Relaxed structures from a DFT study of Mn on Ga's site at the Ga core of the 30° Shockley partial in GaAs (F-43m)

They can include metastable forms and reference structures, such as a clean host or a free molecule. Learned potentials proposed many of the starting structures, and made any amorphous part.

The defect in the perfect supercell (As288Ga287Mn, charge +1, net moment 3 μB), relaxed in r2SCAN:
576
Lattice="20.8284 -19.6372 0 20.8284 19.6372 0 0 0 16.0337" pbc="T T T"
As 20.828 -17.183 0
Ga 23.143 -16.366 0
As 16.2 -13.909 -0.001
As 23.141 -13.911 0.001
Ga 18.515 -13.091 0
Ga 25.456 -13.095 0.002
As 11.572 -10.637 -0.001
As 18.514 -10.636 0
As 25.453 -10.64 0.003
Ga 13.886 -9.819 0
Ga 20.829 -9.818 0.002
Ga 27.768 -9.822 0.004
As 13.886 -7.364 0
As 20.828 -7.364 0.001
As 27.753 -7.368 0.013
Ga 30.07 -6.559 0.005
Ga 9.258 -6.547 -0.001
Ga 16.2 -6.545 0
Ga 23.142 -6.545 0.002
As 9.258 -4.092 0
As 16.201 -4.09 0.001
As 23.143 -4.091 0.002
As 30.089 -4.098 0.001
Ga 4.629 -3.274 -0.002
Ga 11.572 -3.273 0
Ga 18.515 -3.272 0.001
Ga 25.458 -3.274 0.001
As 4.628 -0.82 0
As 11.572 -0.818 0.001
As 18.515 -0.817 0.001
As 25.458 -0.82 0.001
As 32.399 -0.814 0.001
Ga 0.001 -0.001 -0.001
Ga 6.943 -0.002 0
Ga 13.886 0 0
Ga 20.829 0 0
Ga 27.772 -0.002 -0.001
As 6.942 2.453 0.001
As 13.886 2.456 0.001
As 20.829 2.455 0
As 27.772 2.453 -0.001
As 34.715 2.456 -0.001
Ga 9.257 3.27 0.002
Ga 16.2 3.274 -0.001
Ga 23.143 3.273 -0.001
Ga 30.085 3.271 -0.001
Ga 37.03 3.273 -0.001
As 9.256 5.725 0.003
As 16.199 5.73 -0.001
As 23.143 5.727 -0.001
As 30.086 5.727 -0.001
Ga 11.57 6.545 0.003
Ga 18.514 6.548 -0.001
Ga 25.457 6.545 -0.001
Ga 32.4 6.545 -0.001
As 11.571 9.001 0.004
As 25.457 8.999 -0.002
Ga 13.888 9.822 0.015
Ga 27.771 9.817 -0.002
As 13.873 12.267 0.025
As 27.772 12.272 -0.002
Ga 19.672 -16.365 2.004
As 19.671 -13.91 2.005
As 26.613 -13.912 2.006
Ga 15.043 -13.092 2.004
Ga 21.985 -13.092 2.006
As 15.043 -10.636 2.004
As 21.983 -10.638 2.006
As 28.927 -10.638 2.008
Ga 10.414 -9.82 2.003
Ga 17.357 -9.818 2.005
Ga 24.298 -9.82 2.008
As 10.415 -7.364 2.003
As 17.357 -7.363 2.005
As 24.292 -7.365 2.01
As 31.241 -7.363 2.011
Ga 33.565 -6.56 2.018
Ga 12.729 -6.546 2.004
Ga 19.671 -6.545 2.006
Ga 26.604 -6.546 2.014
As 5.786 -4.092 2.003
As 12.729 -4.091 2.004
As 19.672 -4.09 2.006
As 26.614 -4.092 2.007
As 33.555 -4.098 2.001
Ga 8.1 -3.274 2.003
Ga 15.043 -3.273 2.004
Ga 21.986 -3.272 2.005
Ga 28.931 -3.277 2.003
Ga 35.867 -3.277 1.999
As 1.157 -0.819 2.003
As 8.1 -0.819 2.005
As 15.043 -0.817 2.005
As 21.986 -0.818 2.005
As 28.929 -0.821 2.004
As 35.871 -0.82 2.002
Ga 3.472 -0.001 2.004
Ga 10.414 -0.002 2.005
Ga 17.357 0.001 2.004
Ga 24.3 0 2.004
Ga 31.241 0 2.006
Ga 38.185 -0.001 2.002
As 3.471 2.453 2.005
As 10.414 2.453 2.006
As 17.357 2.455 2.004
As 24.3 2.454 2.004
As 31.243 2.456 2.003
As 38.185 2.455 2.003
Ga 5.785 3.271 2.005
Ga 12.727 3.271 2.005
Ga 19.672 3.273 2.004
Ga 26.614 3.272 2.003
Ga 33.557 3.272 2.004
As 12.728 5.726 2.006
As 19.672 5.728 2.003
As 26.614 5.726 2.003
As 33.557 5.728 2.003
Ga 8.099 6.544 2.007
Ga 15.043 6.538 2.007
Ga 21.986 6.546 2.003
Ga 28.928 6.545 2.003
As 15.046 8.99 2.013
As 21.986 9 2.002
As 28.929 8.999 2.003
Ga 10.413 9.819 2.007
Ga 17.356 9.819 2.002
Ga 24.3 9.818 2.002
As 17.358 12.273 2.002
As 24.3 12.272 2.001
Ga 19.673 13.093 2
Ga 26.614 13.091 2.002
As 19.67 15.546 2.001
Ga 21.985 16.364 2.002
As 20.828 -17.183 4.008
Ga 23.143 -16.365 4.009
As 16.2 -13.909 4.008
As 23.142 -13.91 4.009
Ga 18.514 -13.091 4.009
Ga 25.456 -13.092 4.01
As 11.572 -10.637 4.008
As 18.513 -10.636 4.009
As 25.456 -10.638 4.011
Ga 13.886 -9.818 4.008
Ga 20.828 -9.818 4.01
Ga 27.77 -9.819 4.012
As 13.886 -7.363 4.008
As 20.826 -7.364 4.011
As 27.768 -7.365 4.014
Ga 9.258 -6.547 4.007
Ga 16.2 -6.545 4.009
Ga 23.139 -6.545 4.013
Ga 30.084 -6.548 4.013
As 9.257 -4.092 4.008
As 16.2 -4.09 4.009
As 23.143 -4.091 4.011
As 30.086 -4.093 4.01
As 37.027 -4.091 4.004
Ga 4.629 -3.273 4.007
Ga 11.571 -3.274 4.008
Ga 18.514 -3.272 4.009
Ga 25.457 -3.272 4.01
Ga 32.401 -3.276 4.003
As 4.629 -0.819 4.008
As 11.572 -0.819 4.009
As 18.514 -0.817 4.009
As 25.457 -0.818 4.01
As 32.4 -0.819 4.007
As 39.342 -0.818 4.006
Ga 0 0 4.007
Ga 6.943 -0.001 4.009
Ga 13.885 -0.001 4.009
Ga 20.829 0 4.009
Ga 27.771 -0.002 4.008
Ga 34.714 -0.001 4.006
As 6.943 2.454 4.009
As 13.886 2.454 4.01
As 20.829 2.455 4.008
As 27.771 2.453 4.008
As 34.714 2.455 4.007
Ga 9.257 3.272 4.01
Ga 16.201 3.269 4.009
Ga 23.143 3.273 4.008
Ga 30.085 3.272 4.008
Ga 37.029 3.273 4.007
As 9.257 5.727 4.011
As 16.202 5.723 4.011
As 23.143 5.727 4.007
As 30.086 5.727 4.007
Ga 11.571 6.546 4.011
Ga 18.515 6.545 4.007
Ga 25.457 6.545 4.007
Ga 32.4 6.545 4.008
As 11.571 9 4.011
As 18.516 9 4.007
As 25.458 8.999 4.006
Ga 13.886 9.817 4.011
Ga 20.829 9.818 4.006
Ga 27.771 9.818 4.006
As 13.887 12.27 4.023
As 20.83 12.273 4.005
As 27.772 12.272 4.006
Ga 16.2 13.091 4.004
Ga 23.145 13.092 4.005
As 23.143 15.546 4.006
Ga 18.513 16.364 4.005
Ga 19.672 -16.364 6.012
As 19.671 -13.909 6.013
As 26.614 -13.91 6.014
Ga 15.043 -13.091 6.012
Ga 21.986 -13.091 6.013
As 15.043 -10.636 6.013
As 21.985 -10.637 6.014
As 28.928 -10.637 6.015
Ga 10.414 -9.819 6.011
Ga 17.357 -9.818 6.013
Ga 24.299 -9.819 6.015
As 10.414 -7.364 6.012
As 17.356 -7.363 6.014
As 24.299 -7.364 6.016
As 31.241 -7.363 6.018
Ga 12.728 -6.546 6.012
Ga 19.67 -6.544 6.015
Ga 26.613 -6.546 6.017
Ga 33.555 -6.545 6.012
As 5.786 -4.092 6.011
As 12.728 -4.091 6.013
As 19.671 -4.09 6.014
As 26.615 -4.092 6.015
As 33.556 -4.09 6.01
Ga 8.1 -3.273 6.012
Ga 15.042 -3.273 6.013
Ga 21.986 -3.272 6.014
Ga 28.929 -3.274 6.014
Ga 35.871 -3.274 6.009
As 1.158 -0.818 6.011
As 8.1 -0.819 6.013
As 15.043 -0.818 6.014
As 21.986 -0.818 6.014
As 28.929 -0.819 6.013
As 35.871 -0.818 6.01
Ga 3.472 0 6.012
Ga 10.414 -0.001 6.013
Ga 17.357 -0.001 6.014
Ga 24.3 0 6.013
Ga 31.242 -0.001 6.01
Ga 38.185 0 6.01
As 3.472 2.454 6.013
As 10.414 2.454 6.014
As 17.358 2.453 6.014
As 24.3 2.454 6.013
As 31.243 2.455 6.011
As 38.186 2.455 6.011
Ga 5.786 3.272 6.013
Ga 12.728 3.272 6.014
Ga 19.672 3.272 6.012
Ga 26.614 3.272 6.012
Ga 33.557 3.273 6.011
As 12.728 5.727 6.015
As 19.673 5.727 6.012
As 26.614 5.726 6.012
As 33.557 5.728 6.012
Ga 8.1 6.546 6.014
Ga 15.043 6.543 6.013
Ga 21.987 6.545 6.011
Ga 28.928 6.545 6.011
As 15.045 8.997 6.014
As 21.987 8.999 6.01
As 28.929 9 6.011
Ga 10.415 9.819 6.016
Ga 17.358 9.819 6.01
Ga 24.301 9.818 6.01
As 17.362 12.273 6.006
As 24.303 12.272 6.009
Ga 19.675 13.093 6.008
Ga 26.616 13.091 6.01
As 19.672 15.547 6.009
Ga 21.986 16.365 6.011
As 20.829 -17.182 8.016
Ga 23.143 -16.364 8.016
As 16.201 -13.908 8.016
As 23.143 -13.91 8.017
Ga 18.515 -13.09 8.016
Ga 25.457 -13.092 8.018
As 11.572 -10.636 8.016
As 18.514 -10.636 8.017
As 25.457 -10.637 8.018
Ga 13.886 -9.818 8.016
Ga 20.829 -9.818 8.017
Ga 27.772 -9.819 8.02
As 13.885 -7.363 8.017
As 20.828 -7.363 8.019
As 27.772 -7.364 8.021
Ga 9.257 -6.547 8.016
Ga 16.199 -6.545 8.018
Ga 23.143 -6.544 8.018
Ga 30.088 -6.547 8.025
As 9.257 -4.092 8.016
As 16.2 -4.09 8.018
As 23.143 -4.091 8.019
As 30.087 -4.092 8.019
As 37.029 -4.09 8.013
Ga 4.63 -3.272 8.015
Ga 11.571 -3.274 8.017
Ga 18.514 -3.272 8.018
Ga 25.458 -3.272 8.018
Ga 32.402 -3.272 8.015
As 4.63 -0.818 8.016
As 11.571 -0.818 8.017
As 18.514 -0.817 8.018
As 25.457 -0.818 8.018
As 32.4 -0.817 8.014
As 39.343 -0.817 8.014
Ga 0.001 0.001 8.015
Ga 6.944 0 8.016
Ga 13.885 0 8.018
Ga 20.829 0.001 8.018
Ga 27.771 -0.001 8.017
Ga 34.715 0.001 8.014
As 6.943 2.454 8.017
As 13.886 2.455 8.018
As 20.829 2.455 8.017
As 27.771 2.454 8.017
As 34.715 2.456 8.015
Ga 9.257 3.273 8.017
Ga 16.2 3.271 8.018
Ga 23.143 3.273 8.017
Ga 30.084 3.274 8.014
Ga 37.029 3.274 8.015
As 9.258 5.728 8.018
As 16.202 5.726 8.017
As 23.143 5.727 8.016
As 30.086 5.728 8.015
Ga 11.571 6.547 8.018
Ga 18.515 6.545 8.015
Ga 25.457 6.545 8.016
Ga 32.4 6.546 8.015
As 11.572 9.002 8.02
As 18.517 8.999 8.014
As 25.457 9 8.016
Ga 13.887 9.818 8.017
Ga 20.83 9.819 8.014
Ga 27.771 9.818 8.015
As 13.891 12.272 8
As 20.836 12.273 8.009
As 27.771 12.272 8.016
Ga 16.204 13.092 8.008
Ga 23.148 13.092 8.012
As 23.144 15.546 8.014
Ga 18.515 16.365 8.013
Ga 19.673 -16.363 10.02
As 19.672 -13.908 10.021
As 26.615 -13.91 10.022
Ga 15.044 -13.091 10.02
Ga 21.987 -13.091 10.021
As 15.043 -10.636 10.021
As 21.986 -10.636 10.022
As 28.93 -10.636 10.024
Ga 10.414 -9.819 10.02
Ga 17.358 -9.818 10.021
Ga 24.301 -9.819 10.022
As 10.414 -7.364 10.021
As 17.357 -7.363 10.022
As 24.299 -7.364 10.024
As 31.252 -7.361 10.028
Ga 33.578 -6.553 10.006
Ga 12.728 -6.546 10.021
Ga 19.671 -6.545 10.022
Ga 26.615 -6.545 10.022
As 5.786 -4.092 10.02
As 12.729 -4.091 10.021
As 19.672 -4.09 10.022
As 26.616 -4.091 10.024
As 33.558 -4.092 10.017
Ga 8.1 -3.274 10.021
Ga 15.042 -3.272 10.022
Ga 21.986 -3.272 10.023
Ga 28.933 -3.276 10.024
Ga 35.872 -3.272 10.018
As 1.159 -0.817 10.019
As 8.101 -0.819 10.021
As 15.043 -0.817 10.022
As 21.986 -0.818 10.022
As 28.929 -0.82 10.021
As 35.873 -0.816 10.018
Ga 3.474 0 10.02
Ga 10.414 -0.001 10.021
Ga 17.357 0.001 10.022
Ga 24.3 0 10.022
Ga 31.241 0.005 10.014
Ga 38.187 0.002 10.018
As 3.473 2.455 10.021
As 10.415 2.455 10.022
As 17.357 2.456 10.023
As 24.3 2.454 10.021
As 31.243 2.459 10.018
As 38.187 2.457 10.019
Ga 5.787 3.272 10.021
Ga 12.728 3.274 10.022
Ga 19.672 3.274 10.021
Ga 26.614 3.272 10.021
Ga 33.558 3.274 10.018
As 12.728 5.73 10.024
As 19.672 5.728 10.021
As 26.614 5.726 10.02
As 33.558 5.729 10.02
Ga 8.101 6.546 10.023
Ga 15.043 6.543 10.021
Ga 21.986 6.546 10.02
Ga 28.928 6.545 10.02
As 15.046 8.998 10.018
As 21.986 9.001 10.02
As 28.929 9 10.02
Ga 10.416 9.822 10.026
Ga 17.358 9.819 10.017
Ga 24.3 9.818 10.019
As 17.374 12.274 10.005
As 24.301 12.273 10.019
Ga 19.682 13.094 10.012
Ga 26.614 13.091 10.02
As 19.674 15.547 10.017
Ga 21.988 16.366 10.018
As 20.83 -17.181 12.024
Ga 23.145 -16.365 12.025
As 16.201 -13.907 12.024
As 23.143 -13.909 12.025
Ga 18.516 -13.09 12.024
Ga 25.458 -13.093 12.026
As 11.572 -10.637 12.025
As 18.515 -10.635 12.025
As 25.456 -10.638 12.027
Ga 13.886 -9.819 12.025
Ga 20.83 -9.818 12.026
Ga 27.773 -9.82 12.027
As 13.886 -7.364 12.025
As 20.828 -7.363 12.027
As 27.77 -7.365 12.028
Ga 30.095 -6.553 12.039
Ga 9.257 -6.547 12.025
Ga 16.2 -6.545 12.026
Ga 23.143 -6.545 12.027
As 9.258 -4.092 12.025
As 16.2 -4.09 12.026
As 23.144 -4.091 12.027
As 30.093 -4.094 12.029
As 37.029 -4.092 12.021
Ga 4.629 -3.273 12.024
Ga 11.571 -3.274 12.025
Ga 18.514 -3.272 12.026
Ga 25.459 -3.274 12.028
Ga 32.409 -3.262 12.023
As 4.629 -0.819 12.024
As 11.572 -0.818 12.026
As 18.515 -0.817 12.026
As 25.458 -0.819 12.026
As 32.399 -0.805 12.018
As 39.345 -0.816 12.022
Ga 0.004 0.001 12.023
Ga 6.944 -0.001 12.025
Ga 13.885 0 12.026
Ga 20.829 0 12.026
Ga 27.773 -0.002 12.026
Ga 34.716 0.003 12.021
As 6.944 2.454 12.026
As 13.886 2.457 12.027
As 20.829 2.455 12.026
As 27.772 2.453 12.025
As 34.716 2.459 12.023
Ga 9.258 3.272 12.026
Ga 16.2 3.275 12.027
Ga 23.143 3.273 12.025
Ga 30.085 3.272 12.024
Ga 37.031 3.275 12.023
As 9.258 5.728 12.027
As 16.199 5.731 12.027
As 23.143 5.727 12.025
As 30.086 5.727 12.024
Ga 18.514 6.548 12.024
Ga 25.457 6.545 12.024
Ga 32.4 6.545 12.024
Ga 11.572 6.552 12.028
As 11.574 9.01 12.031
As 18.513 9.003 12.024
As 25.457 9 12.024
Ga 13.891 9.839 12.016
Ga 20.827 9.82 12.023
Ga 27.771 9.818 12.024
As 13.894 12.289 12.004
As 20.828 12.274 12.023
As 27.772 12.272 12.024
Ga 16.202 13.085 11.998
Ga 23.143 13.091 12.024
As 23.143 15.546 12.023
Ga 18.515 16.366 12.02
Ga 19.675 -16.362 14.029
As 19.672 -13.908 14.029
As 26.61 -13.914 14.031
Ga 15.044 -13.092 14.029
Ga 21.988 -13.091 14.03
As 15.043 -10.636 14.029
As 21.985 -10.636 14.031
As 28.918 -10.648 14.034
Ga 10.414 -9.82 14.028
Ga 17.358 -9.818 14.03
Ga 24.301 -9.819 14.031
Ga 31.231 -9.82 14.036
As 10.415 -7.364 14.029
As 17.357 -7.363 14.03
As 24.299 -7.365 14.032
Ga 12.729 -6.546 14.029
Ga 19.671 -6.545 14.031
Ga 26.616 -6.547 14.033
Mn 33.556 -6.548 14.028
As 5.786 -4.092 14.028
As 12.729 -4.091 14.03
As 19.672 -4.09 14.031
As 26.617 -4.092 14.032
As 33.56 -4.07 14.02
Ga 8.101 -3.274 14.029
Ga 15.043 -3.273 14.03
Ga 21.986 -3.273 14.031
Ga 28.934 -3.278 14.031
Ga 35.868 -3.262 14.02
As 1.157 -0.819 14.028
As 8.101 -0.819 14.03
As 15.043 -0.817 14.03
As 21.986 -0.818 14.03
As 28.93 -0.821 14.03
As 35.878 -0.805 14.026
Ga 3.473 -0.002 14.029
Ga 10.415 -0.001 14.03
Ga 17.357 0 14.03
Ga 24.301 -0.001 14.03
Ga 31.243 -0.003 14.028
Ga 38.193 0.005 14.027
As 3.47 2.453 14.03
As 10.415 2.455 14.031
As 17.358 2.456 14.03
As 24.3 2.454 14.029
As 31.243 2.455 14.029
As 38.188 2.46 14.028
Ga 5.786 3.268 14.03
Ga 12.728 3.274 14.03
Ga 19.672 3.274 14.029
Ga 26.614 3.272 14.029
Ga 33.557 3.272 14.028
As 12.728 5.731 14.031
As 19.671 5.729 14.029
As 26.614 5.726 14.029
As 33.558 5.728 14.028
Ga 8.097 6.536 14.032
Ga 21.985 6.546 14.028
Ga 28.928 6.545 14.028
Ga 15.04 6.554 14.03
As 15.036 9.012 14.03
As 21.985 9.001 14.028
As 28.929 9 14.028
Ga 17.352 9.823 14.027
Ga 24.299 9.818 14.028
As 17.347 12.277 14.022
As 24.301 12.273 14.027
Ga 19.665 13.091 14.025
Ga 26.615 13.091 14.028
As 19.669 15.546 14.026
Ga 21.985 16.364 14.027
As 31.223 -7.374 14.052
As 37.021 -4.093 16.026
Ga 32.407 -3.276 16.022
As 39.342 -0.819 16.032
Ga 34.715 -0.001 16.032
As 18.513 9.002 16.031
Ga 20.827 9.819 16.031
As 20.827 12.274 16.029
Ga 16.184 13.085 16.031
Ga 23.142 13.091 16.03
As 23.142 15.546 16.032
Ga 18.51 16.363 16.029
